Relaxed surfaces of Pb2C2Dy3Nd3 (R-3m)

Miller indices refer to the conventional cell with roughly a = 7.1 Å, c = 17.3 Å. A slab's termination, or an adsorbate's site, needn't be the most stable one. Unless it was free, the lattice is the bulk crystal's, which may come from another functional.

A (01-12) slab (6 C, 9 Dy, 9 Nd and 6 Pb atoms), relaxed in r2SCAN with the first 10 atoms held:
30
Lattice="7.0717 0 0 0 7.0929 0 0 0 28.1185" pbc="T T F"
Nd 1.768 1.826 12.847
Nd 5.304 1.826 12.847
Dy 1.768 5.373 12.847
Dy 5.304 5.373 12.847
C 3.536 7.034 12.768
C 0 3.711 12.925
Pb 0 0.063 15.351
Nd 3.536 0.063 15.351
Dy 0 3.61 15.351
Pb 3.536 3.61 15.351
Nd 1.773 5.357 7.635
Nd 5.299 5.357 7.635
Dy 1.771 1.803 7.796
Dy 5.3 1.803 7.796
C 0 3.501 7.89
C 3.536 0.119 7.97
Pb 0 0.041 10.319
Nd 0 3.633 10.315
Pb 3.536 3.604 10.32
Dy 3.536 7.084 10.31
Dy 1.767 1.846 17.848
Dy 5.305 1.846 17.848
C 0 3.525 17.888
Nd 1.772 5.393 17.883
Nd 5.3 5.393 17.883
C 3.536 0.179 18.008
Pb 0 0.104 20.124
Pb 3.536 3.575 20.126
Dy 3.536 0.183 20.289
Nd 0 3.541 20.359

A (10-14) slab (6 C, 9 Dy, 9 Nd and 6 Pb atoms), relaxed in r2SCAN:
30
Lattice="7.0717 0 0 0 10.0159 0 0 0 26.1593" pbc="T T F"
Nd 5.527 7.561 8.033
Dy 5.611 2.445 8.138
Nd 3.327 4.986 9.288
C 3.806 2.44 9.417
Dy 3.435 0.014 9.497
C 3.733 7.571 9.539
Pb 6.939 5.034 9.676
Pb 7.003 9.996 9.676
Nd 1.636 2.526 11.191
Dy 1.654 7.505 11.164
Dy 5.203 7.456 11.379
Nd 5.138 2.572 11.462
C 0.066 7.456 12.97
Nd 0 0.015 13.08
Pb 3.5 0.015 13.08
Dy 0.041 5.023 13.08
Pb 3.456 5.023 13.08
C 0.066 2.59 13.19
Nd 5.138 7.474 14.698
Dy 5.203 2.59 14.781
Dy 1.654 2.54 14.996
Nd 1.636 7.519 14.969
Pb 7.003 0.05 16.483
Pb 6.939 5.012 16.484
C 3.733 2.475 16.62
Dy 3.435 0.016 16.663
C 3.806 7.606 16.743
Nd 3.327 5.06 16.871
Dy 5.611 7.601 18.022
Nd 5.527 2.485 18.127

A (11-20) slab (6 C, 9 Dy, 9 Nd and 6 Pb atoms), relaxed in r2SCAN:
30
Lattice="7.0929 0 0 0.0423 10.0158 0 0 0 26.1276" pbc="T T F"
Nd 5.575 7.462 8.008
Dy 5.622 2.561 8.148
Nd 3.336 0.027 9.291
C 3.851 2.566 9.488
Dy 3.469 4.989 9.496
C 3.75 7.451 9.462
Pb 7.044 5.018 9.662
Pb 7.001 10.01 9.661
Nd 1.646 2.488 11.144
Dy 1.699 7.521 11.189
Dy 5.2 2.438 11.412
Nd 5.218 7.569 11.415
Dy 0.047 0 13.064
Pb 3.473 0.027 13.064
C 7.054 2.429 13.064
Nd 0.026 5 13.064
Pb 3.538 4.984 13.064
C 0.219 7.58 13.064
Dy 5.2 2.438 14.715
Nd 5.218 7.569 14.713
Dy 1.699 7.521 14.939
Nd 1.646 2.488 14.984
Pb 7.044 5.018 16.466
Pb 7.001 10.01 16.467
C 3.851 2.566 16.64
Dy 3.469 4.989 16.632
C 3.75 7.451 16.666
Nd 3.336 0.027 16.836
Dy 5.622 2.561 17.979
Nd 5.575 7.462 18.12

A (11-23) slab (8 C, 12 Dy, 12 Nd and 8 Pb atoms), relaxed in r2SCAN with the first 15 atoms held:
40
Lattice="7.0929 0 0 3.5253 11.7303 0 0 0 28.2799" pbc="T T F"
Pb 3.504 1.079 12.289
Dy 7.051 1.079 12.289
Nd 5.267 6.944 12.289
Dy 8.813 6.944 12.289
C 3.382 5.379 13.115
Dy 1.72 3.746 13.798
Nd 5.267 3.746 13.798
Pb 3.483 9.611 13.798
Nd 7.029 9.611 13.798
C 7.152 2.114 14.482
Dy 1.72 0.549 15.308
Nd 5.267 0.549 15.308
Dy 3.483 6.414 15.308
Pb 7.029 6.414 15.308
C 6.907 10.714 16.134
Nd 3.353 10.5 7.875
Pb 7.059 10.79 8.059
Nd 1.572 1.643 9.096
Dy 5.246 1.507 9.331
Dy 7.136 7.579 9.324
Pb 3.449 7.628 9.492
C 6.957 0.086 10.046
Nd 3.441 4.479 10.705
Pb 7.028 4.267 10.786
Nd 5.291 10.193 10.802
Dy 8.837 10.153 10.891
C 7.14 8.483 11.407
Pb 3.61 3.21 16.493
Nd 7.242 3.2 16.906
Dy 5.078 9.187 16.86
Nd 8.708 9.012 17.124
C 3.56 7.336 17.456
Dy 3.224 0.364 18.209
Pb 6.886 0.038 18.279
Dy 5.592 6.248 18.329
C 2.601 2.811 18.64
Nd 2.105 5.521 18.559
C 6.77 4.322 19.104
Dy 4.706 3.264 19.539
Nd 0.944 2.6 20.216
